Relaxed crystal structures

Hg3(AsO4)2 (P21/c), relaxed in r2SCAN+rVV10:
{"group": "P2_1/c", "cell": {"a": 10.016, "b": 11.708, "c": 6.5, "beta": 100.77}, "sites": [["Hg", "4e", 0.0498, 0.1229, 0.1648], ["Hg", "4e", 0.3007, 0.1113, 0.6877], ["Hg", "4e", 0.3336, 0.6636, 0.5884], ["As", "4e", 0.0958, 0.6301, 0.913], ["As", "4e", 0.3999, 0.0964, 0.2162], ["O", "4e", 0.0521, 0.2034, 0.5804], ["O", "4e", 0.0859, 0.5552, 0.6852], ["O", "4e", 0.1336, 0.5508, 0.1277], ["O", "4e", 0.2102, 0.7314, 0.8716], ["O", "4e", 0.2797, 0.0825, 0.9924], ["O", "4e", 0.302, 0.1549, 0.3789], ["O", "4e", 0.4484, 0.5405, 0.786], ["O", "4e", 0.4706, 0.6809, 0.3061]]}

Pb3(AsO4)2 (P21/c), relaxed in r2SCAN+rVV10:
{"group": "P2_1/c", "cell": {"a": 7.488, "b": 6.086, "c": 9.396, "beta": 114.9}, "sites": [["Pb", "2a", 0, 0, 0], ["Pb", "4e", 0.3815, 0.0793, 0.7895], ["As", "4e", 0.2058, 0.5167, 0.9036], ["O", "4e", 0.0355, 0.0323, 0.7151], ["O", "4e", 0.2641, 0.2071, 0.5249], ["O", "4e", 0.284, 0.7414, 0.018], ["O", "4e", 0.3197, 0.0282, 0.2826]]}

Pb3V2O8 (P21/c), relaxed in r2SCAN+rVV10:
{"group": "P2_1/c", "cell": {"a": 7.445, "b": 6.201, "c": 9.376, "beta": 115.09}, "sites": [["Pb", "2a", 0, 0, 0], ["Pb", "4e", 0.3883, 0.0884, 0.7908], ["V", "4e", 0.2067, 0.5176, 0.9043], ["O", "4e", 0.0355, 0.0406, 0.7208], ["O", "4e", 0.2546, 0.206, 0.526], ["O", "4e", 0.2805, 0.7401, 0.0215], ["O", "4e", 0.3318, 0.024, 0.2879]]}

Hg3V2O8 (P21/c), relaxed in r2SCAN+rVV10:
{"group": "P2_1/c", "cell": {"a": 10.322, "b": 11.674, "c": 6.615, "beta": 100.79}, "sites": [["Hg", "4e", 0.0632, 0.1261, 0.1471], ["Hg", "4e", 0.2982, 0.119, 0.6864], ["Hg", "4e", 0.3374, 0.6704, 0.5924], ["V", "4e", 0.0954, 0.6279, 0.9141], ["V", "4e", 0.4003, 0.0905, 0.2164], ["O", "4e", 0.0521, 0.204, 0.579], ["O", "4e", 0.0871, 0.5458, 0.6913], ["O", "4e", 0.1326, 0.5505, 0.1233], ["O", "4e", 0.2166, 0.7265, 0.8946], ["O", "4e", 0.2899, 0.0953, 0.9856], ["O", "4e", 0.3085, 0.1468, 0.3885], ["O", "4e", 0.452, 0.5509, 0.7684], ["O", "4e", 0.4686, 0.67, 0.2912]]}

Hg3O2(NO3)2 (R-3m), relaxed in r2SCAN+rVV10:
{"group": "R-3m", "cell": {"a": 6.94, "c": 12.388}, "sites": [["Hg", "9d", 0.5, 0, 0.5], ["N", "6c", 0, 0, 0.3884], ["O", "6c", 0, 0, 0.1346], ["O", "18h", 0.1044, 0.8956, 0.6124]]}

Hg3V2O8 (P-1), relaxed in r2SCAN+rVV10:
{"group": "P-1", "cell": {"a": 5.687, "b": 5.521, "c": 6.858, "alpha": 67.82, "beta": 78.23, "gamma": 62.29}, "sites": [["Hg", "1a", 0, 0, 0], ["Hg", "2i", 0.1926, 0.212, 0.3852], ["V", "2i", 0.395, 0.3806, 0.7857], ["O", "2i", 0.8148, 0.2558, 0.3156], ["O", "2i", 0.28, 0.6606, 0.2092], ["O", "2i", 0.276, 0.2552, 1.0248], ["O", "2i", 0.3835, 0.1998, 0.6317]]}

Hg3V2O8 (P21/c), relaxed in r2SCAN:
{"group": "P2_1/n", "cell": {"a": 7.894, "b": 10.061, "c": 5.733, "beta": 98.86}, "sites": [["Hg", "4e", 0.6505, 0.1165, -0.0939], ["Hg", "2d", 0, 0, 0.5], ["V", "4e", 0.1624, 0.1788, -0.0388], ["O", "4e", -0.019, 0.1067, 0.7926], ["O", "4e", 0.1187, 0.2039, 0.2476], ["O", "4e", 0.2134, 0.3173, 0.8395], ["O", "4e", 0.3359, 0.0718, -0.0359]]}

Sn3(PO4)2 (P21/c), relaxed in r2SCAN+rVV10:
{"group": "P2_1/c", "cell": {"a": 9.366, "b": 12.826, "c": 6.78, "beta": 96.42}, "sites": [["Sn", "4e", 0.0797, 0.1037, 0.1755], ["Sn", "4e", 0.3411, 0.0674, 0.6797], ["Sn", "4e", 0.3499, 0.6799, 0.6678], ["P", "4e", 0.1295, 0.6154, 1.0046], ["P", "4e", 0.4161, 0.1216, 0.1782], ["O", "4e", 0.0227, 0.151, 0.4623], ["O", "4e", 0.1355, 0.5466, 0.8204], ["O", "4e", 0.1931, 0.5591, 0.1955], ["O", "4e", 0.2238, 0.713, 0.9685], ["O", "4e", 0.3594, 0.0552, -0.0023], ["O", "4e", 0.2865, 0.1702, 0.2654], ["O", "4e", 0.4999, 0.4467, 0.8361], ["O", "4e", 0.4794, 0.7083, 0.3801]]}

Pb3V2O8 (C2/c), relaxed in r2SCAN+rVV10:
{"group": "C2/c", "cell": {"a": 13.636, "b": 6.176, "c": 9.444, "beta": 101.9}, "sites": [["Pb", "4e", 0, 0.2699, 0.25], ["Pb", "8f", 0.3033, 0.3325, 0.341], ["V", "8f", 0.6017, 0.2486, 0.4458], ["O", "8f", 0.6384, 0.0291, 0.3591], ["O", "8f", 0.6325, 0.4754, 0.3563], ["O", "8f", 0.6614, 0.2736, 0.6246], ["O", "8f", 0.4777, 0.2408, 0.4437]]}

Pb3V2O8 (C2/c), relaxed in r2SCAN:
{"group": "C2/c", "cell": {"a": 13.661, "b": 6.324, "c": 9.487, "beta": 102.04}, "sites": [["Pb", "4e", 0, 0.2744, 0.25], ["Pb", "8f", 0.3045, 0.3453, 0.3395], ["V", "8f", 0.5997, 0.2496, 0.445], ["O", "8f", 0.6356, 0.0353, 0.3584], ["O", "8f", 0.6289, 0.4719, 0.355], ["O", "8f", 0.6605, 0.2754, 0.6234], ["O", "8f", 0.4763, 0.2414, 0.4457]]}

Pb3(PO4)2 (C2/c), relaxed in r2SCAN+rVV10:
{"group": "C2/c", "cell": {"a": 13.748, "b": 5.689, "c": 9.337, "beta": 102.49}, "sites": [["Pb", "4e", 0, 0.2876, 0.25], ["Pb", "8f", 0.3161, 0.3089, 0.3502], ["P", "8f", 0.603, 0.2486, 0.4473], ["O", "8f", 0.6465, 0.0289, 0.3876], ["O", "8f", 0.6351, 0.4699, 0.3713], ["O", "8f", 0.6447, 0.2767, 0.6148], ["O", "8f", 0.489, 0.2288, 0.4187]]}

Pb3V2O8 (C2/c), relaxed in r2SCAN+rVV10:
{"group": "C2/c", "cell": {"a": 9.447, "b": 6.166, "c": 14.963, "beta": 117.04}, "sites": [["Pb", "4a", 0, 0, 0], ["Pb", "8f", 0.2186, 0.9444, 0.3044], ["V", "8f", 0.4071, 0.0079, 0.102], ["O", "8f", 0.2804, 1.004, 0.9778], ["O", "8f", 0.2921, 0.0401, 0.1627], ["O", "8f", 0.538, 0.2209, 0.1321], ["O", "8f", 0.5269, 0.7797, 0.1377]]}

Pb3V2O8 (P-1), relaxed in r2SCAN:
{"group": "P-1", "cell": {"a": 7.539, "b": 11.017, "c": 11.453, "alpha": 61.84, "beta": 86.47, "gamma": 73.49}, "sites": [["Pb", "2i", 0.0088, 0.0073, 0.2596], ["Pb", "2i", 0.033, 0.3483, 0.3118], ["Pb", "2i", 0.1242, 0.2605, 0.9027], ["Pb", "2i", 0.3624, 0.2448, 0.5957], ["Pb", "2i", 0.4531, 0.1538, 0.1844], ["Pb", "2i", 0.4854, 0.5328, 0.2359], ["V", "2i", 0.1976, 0.6056, 0.4505], ["V", "2i", 0.2016, 0.5981, 0.9564], ["V", "2i", 0.3074, 0.8962, 0.5488], ["V", "2i", 0.3062, 0.9013, 0.0451], ["O", "2i", 0.0041, 0.2577, 0.5947], ["O", "2i", 0.0084, 0.266, 0.1], ["O", "2i", 0.1172, 0.8437, 0.6154], ["O", "2i", 0.1394, 0.8184, 0.0996], ["O", "2i", 0.1945, 0.4754, 0.4087], ["O", "2i", 0.1998, 0.5039, 0.1238], ["O", "2i", 0.2085, 0.4992, 0.8736], ["O", "2i", 0.231, 0.5228, 0.6228], ["O", "2i", 0.2661, 0.0325, 0.0954], ["O", "2i", 0.2806, 0.9818, 0.3782], ["O", "2i", 0.2955, 0.988, 0.8739], ["O", "2i", 0.336, 0.001, 0.6157], ["O", "2i", 0.3811, 0.6662, 0.3799], ["O", "2i", 0.3812, 0.6689, 0.9181], ["O", "2i", 0.4805, 0.2239, 0.8991], ["O", "2i", 0.4983, 0.2501, 0.4015]]}
